Relaxed structures from a DFT study of gaseous ZnEt2(NCMe); name: (acetonitrile)diethylzinc

They can include metastable forms and fragments. An ion may have rearranged or come apart. Learned potentials proposed many of the starting structures.

The neutral form of ZnEt2(NCMe) (6 C, 13 H, 1 N and 1 Zn atoms, singlet), relaxed in ωB97X-D3(BJ):
21
pbc="F F F"
Zn 1.153 0.61 0.766
C -0.409 -1.084 2.629
C 0.342 0.252 2.524
H -0.884 -1.231 3.617
H -1.21 -1.161 1.874
H 0.261 -1.945 2.468
H -0.353 1.083 2.751
H 1.118 0.303 3.309
C 2.263 0.044 -1.921
C 2.325 1.043 -0.755
H 2.902 0.339 -2.773
H 1.236 -0.062 -2.31
H 2.589 -0.965 -1.614
H 2.048 2.05 -1.121
H 3.369 1.14 -0.406
C -3.224 -0.149 -1.73
C -1.942 0.088 -1.067
N -0.936 0.272 -0.546
H -3.867 -0.765 -1.085
H -3.723 0.81 -1.927
H -3.058 -0.672 -2.682

The cation of ZnEt2(NCMe) (6 C, 13 H, 1 N and 1 Zn atoms, charge +1, doublet), relaxed in ωB97X-D3(BJ):
21
pbc="F F F"
Zn 0.165 0.591 -0.338
C 0.844 -1.726 1.398
C 0.919 -0.245 1.597
H 1.188 -2.225 2.327
H -0.18 -2.086 1.212
H 1.511 -2.074 0.594
H 0.168 0.232 2.243
H 1.913 0.218 1.63
C 2.76 -0.216 -1.486
C 1.666 0.846 -1.577
H 3.573 0.002 -2.198
H 2.384 -1.223 -1.727
H 3.217 -0.257 -0.484
H 1.217 0.882 -2.584
H 2.062 1.853 -1.364
C -4.392 0.949 0.169
C -2.948 0.815 0.046
N -1.811 0.71 -0.053
H -4.736 0.392 1.053
H -4.647 2.014 0.279
H -4.872 0.546 -0.735

The anion of ZnEt2(NCMe) (6 C, 13 H, 1 N and 1 Zn atoms, charge -1, doublet), relaxed in ωB97X-D3(BJ):
21
pbc="F F F"
Zn 0.842 0.162 0.505
C -0.852 -0.52 2.885
C 0.53 0.029 2.502
H -1.016 -0.613 3.98
H -1.66 0.121 2.49
H -1.023 -1.517 2.444
H 0.679 1.023 2.971
H 1.319 -0.612 2.948
C 2.03 0.691 -2.197
C 2.347 0.79 -0.698
H 2.861 1.017 -2.859
H 1.148 1.3 -2.46
H 1.771 -0.343 -2.484
H 2.618 1.835 -0.442
H 3.259 0.2 -0.472
C -2.887 -0.587 -1.74
C -1.568 -1.085 -1.158
N -0.727 -0.475 -0.539
H -3.727 -1.154 -1.306
H -3.037 0.495 -1.54
H -2.907 -0.759 -2.829

The neutral form of ZnEt(NCMe) (4 C, 8 H, 1 N and 1 Zn atoms, doublet), relaxed in ωB97X-D3(BJ):
14
pbc="F F F"
Zn -0.213 -0.193 -0.444
C 1.653 0.335 -2.653
C 0.521 -0.597 -2.194
H 2.032 0.057 -3.652
H 1.323 1.385 -2.714
H 2.514 0.309 -1.964
H -0.307 -0.574 -2.924
H 0.874 -1.643 -2.18
C -1.521 0.155 3.57
C -0.905 -0.259 2.26
N -0.961 0.297 1.164
H -2.191 -0.642 3.928
H -2.087 1.099 3.475
H -0.731 0.273 4.327

The cation of ZnEt(NCMe) (4 C, 8 H, 1 N and 1 Zn atoms, charge +1, singlet), relaxed in ωB97X-D3(BJ):
14
pbc="F F F"
Zn -0.063 -0.371 -0.508
C 1.676 0.359 -2.742
C 0.594 -0.637 -2.301
H 1.994 0.138 -3.773
H 1.314 1.399 -2.73
H 2.574 0.307 -2.107
H -0.287 -0.591 -2.963
H 0.963 -1.675 -2.345
C -1.633 0.246 3.704
C -1.128 0.048 2.356
N -0.73 -0.109 1.293
H -2.254 -0.617 3.986
H -2.237 1.165 3.731
H -0.783 0.337 4.398

The anion of ZnEt(NCMe) (4 C, 8 H, 1 N and 1 Zn atoms, charge -1, singlet), relaxed in ωB97X-D3(BJ):
14
pbc="F F F"
Zn -0.585 0.167 0.429
C -2.836 -1.956 0.473
C -2.546 -0.529 0.957
H -3.842 -2.349 0.736
H -2.751 -2.033 -0.628
H -2.104 -2.677 0.884
H -2.652 -0.471 2.061
H -3.297 0.176 0.538
C 3.247 1.28 -0.61
C 3.81 2.286 -1.514
N 4.262 3.074 -2.223
H 2.14 1.291 -0.599
H 3.591 1.465 0.418
H 3.565 0.276 -0.922
